W6RuCo (Pm-3)

This crystal was built from V6RuCo (Pm-3; itself a constructed crystal) by replacing V by W.

Structure relaxed by r2SCAN in a DFT program. Relaxed separately: the hybrid HSE06, PBEsol and the machine-learned potential PET-OMat-S.

Computing times, on virtual CPUs of a shared AMD EPYC server
Method | k-points | One run
r2SCAN | 8×8×8 | 41 s on 1 CPU
PBEsol | 8×8×8 | 28 s on 1 CPU
r2SCAN+rVV10 | 8×8×8 | 24 s on 1 CPU
HSE06 | 7×7×7 | 32 s on 6 CPUs
HISS | 7×7×7 | 35 s on 6 CPUs
PET-OMat-S | n/a | under 1 s on 1 CPU
One run is the wall time to compute the 8-atom cell from scratch, at fixed geometry with those k-points, plus any analysis of its bands, orbitals and charges, which differs between methods.

The properties listed below are for a state with no moment on Co. HSE06 tends to make a metal's bands too wide and its moments too large, so a GGA is often nearer to measurement. The density of states is a broadened average over interpolated bands, and can be 20% or more from the value at the Fermi level itself.

The crystal is cubic (Pm-3). Its primitive cell in POSCAR format:
W6RuCo
1.0
4.9349 0 0
0 4.9349 0
0 0 4.9349
W Co Ru
6 1 1
Direct
0.2492 0 0.5
0.7508 0 0.5
0.5 0.2492 0
0.5 0.7508 0
0 0.5 0.2492
0 0.5 0.7508
0 0 0
0.5 0.5 0.5

At 0 K, PET-OMat-S finds no imaginary vibration in a supercell of 64 atoms. In r2SCAN it is unstable against its elements.

Formation energy (eV/atom): r2SCAN gives 0.179, HSE06 gives 0.297, PBEsol gives 0.116, PET-OMat-S gives 0.136
Volume per atom (Å³): r2SCAN gives 15.02, HSE06 gives 14.90, PBEsol gives 14.84, PET-OMat-S gives 15.36
Bulk modulus (GPa): PBEsol gives 316, PET-OMat-S gives 270
Density of states at E_F (states/eV per atom): r2SCAN gives 1.04, HSE06 gives 0.71, PBEsol gives 1.14
Shear modulus (GPa): PBEsol gives 138, PET-OMat-S gives 116
Debye temperature from elasticity (K): PBEsol gives 378, PET-OMat-S gives 350
Highest phonon at Γ (cm⁻¹): PBEsol gives 273, PET-OMat-S gives 255

It has no band gap in r2SCAN, and the states at the Fermi level are mainly W d and Co d. It has none in HSE06 or HISS either.